Relaxed surfaces of Pt2In3 (P-3m1)

Miller indices refer to the conventional cell with roughly a = 4.6 Å, c = 5.5 Å. A slab's termination, or an adsorbate's site, needn't be the most stable one. Unless it was free, the lattice is the bulk crystal's, which may come from another functional.

A (01-11) slab with CO2H added as an adsorbate (CHIn18O2Pt12), relaxed in RPBE with the first 18 atoms held:
34
Lattice="2.3297 6.9572 0 -9.3187 0 0 0 0 23.0017" pbc="T T F"
In -6.989 3.96 6.107
In -2.33 3.96 6.107
Pt -4.659 5.494 6.588
Pt 0 5.494 6.588
In -4.659 0.143 6.704
In 0 0.143 6.704
Pt -6.989 1.54 7.517
Pt -2.33 1.54 7.517
In -4.659 3.126 8.02
In 0 3.126 8.02
In -4.659 6.171 9.247
In 0 6.171 9.247
Pt -4.659 0.804 9.717
Pt 0 0.804 9.717
In -6.989 2.34 10.251
In -2.33 2.34 10.251
Pt -4.659 3.877 10.785
Pt 0 3.877 10.785
In -2.331 5.448 11.238
In -6.971 5.523 11.381
In -4.665 1.544 12.439
In -0.024 1.525 12.514
Pt -6.995 3.132 12.959
Pt -2.321 3.142 13.003
In -4.672 4.522 13.805
In 0.015 4.561 13.779
Pt -2.326 6.129 13.903
Pt -6.996 6.183 14.191
In -6.94 0.735 14.356
In -2.449 0.793 14.444
C 1.903 6.613 16.158
O -1.386 0.387 16.537
O -6.62 6.104 17.142
H -6.996 6.422 17.994

A (01-11) slab with CO2H added as an adsorbate (CHIn18O2Pt12), relaxed in RPBE with the first 18 atoms held:
34
Lattice="2.3297 6.9572 0 -9.3187 0 0 0 0 23.0017" pbc="T T F"
In -6.989 3.96 6.107
In -2.33 3.96 6.107
Pt -4.659 5.494 6.588
Pt 0 5.494 6.588
In -4.659 0.143 6.704
In 0 0.143 6.704
Pt -6.989 1.54 7.517
Pt -2.33 1.54 7.517
In -4.659 3.126 8.02
In 0 3.126 8.02
In -4.659 6.171 9.247
In 0 6.171 9.247
Pt -4.659 0.804 9.717
Pt 0 0.804 9.717
In -6.989 2.34 10.251
In -2.33 2.34 10.251
Pt -4.659 3.877 10.785
Pt 0 3.877 10.785
In -6.982 5.455 11.241
In -2.334 5.525 11.386
In -4.651 1.499 12.5
In 0.007 1.551 12.477
Pt -2.347 3.137 12.92
Pt -6.968 3.137 13.009
In 0.003 4.563 13.743
In -4.668 4.477 13.915
Pt -6.97 6.142 13.899
Pt -2.316 6.163 14.239
In -7.002 0.746 14.405
In -2.303 0.769 14.423
C -2.735 5.354 16.093
O -3.687 4.576 16.307
O -1.927 5.685 17.146
H -2.288 5.204 17.925

A (01-11) slab with CO2H added as an adsorbate (CHIn18O2Pt12), relaxed in RPBE with the first 18 atoms held:
34
Lattice="2.3297 6.9572 0 -9.3187 0 0 0 0 23.0017" pbc="T T F"
In -6.989 3.96 6.107
In -2.33 3.96 6.107
Pt -4.659 5.494 6.588
Pt 0 5.494 6.588
In -4.659 0.143 6.704
In 0 0.143 6.704
Pt -6.989 1.54 7.517
Pt -2.33 1.54 7.517
In -4.659 3.126 8.02
In 0 3.126 8.02
In -4.659 6.171 9.247
In 0 6.171 9.247
Pt -4.659 0.804 9.717
Pt 0 0.804 9.717
In -6.989 2.34 10.251
In -2.33 2.34 10.251
Pt -4.659 3.877 10.785
Pt 0 3.877 10.785
In -7.007 5.474 11.248
In -2.31 5.469 11.281
In -4.679 1.563 12.517
In 0.015 1.558 12.487
Pt -6.979 3.18 12.912
Pt -2.311 3.155 12.979
In -4.657 4.573 13.801
Pt -7.012 6.12 13.896
Pt -2.344 6.15 13.936
In 0.013 4.385 14.093
In -2.324 0.695 14.36
In -7.048 0.812 14.472
O 0.245 3.166 16.156
O -7.394 1.642 16.53
C -8.243 2.54 16.869
H -8.241 2.773 17.957

A (01-11) slab with CO2H added as an adsorbate (CHIn18O2Pt12), relaxed in RPBE with the first 18 atoms held:
34
Lattice="2.3297 6.9572 0 -9.3187 0 0 0 0 23.0017" pbc="T T F"
In -6.989 3.96 6.107
In -2.33 3.96 6.107
Pt -4.659 5.494 6.588
Pt 0 5.494 6.588
In -4.659 0.143 6.704
In 0 0.143 6.704
Pt -6.989 1.54 7.517
Pt -2.33 1.54 7.517
In -4.659 3.126 8.02
In 0 3.126 8.02
In -4.659 6.171 9.247
In 0 6.171 9.247
Pt -4.659 0.804 9.717
Pt 0 0.804 9.717
In -6.989 2.34 10.251
In -2.33 2.34 10.251
Pt -4.659 3.877 10.785
Pt 0 3.877 10.785
In -6.993 5.458 11.236
In -2.319 5.502 11.334
In 0.031 1.548 12.47
In -4.675 1.552 12.501
Pt -2.317 3.133 12.967
Pt -6.989 3.152 12.98
In 0.006 4.53 13.81
In -4.65 4.561 13.755
Pt -6.973 6.139 13.891
Pt -2.324 6.186 13.987
In -2.277 0.741 14.358
In -7.007 0.772 14.439
O -2.5 6.288 16.46
O -6.572 0.819 16.62
C -5.643 0.061 17.083
H -5.565 0.066 18.192
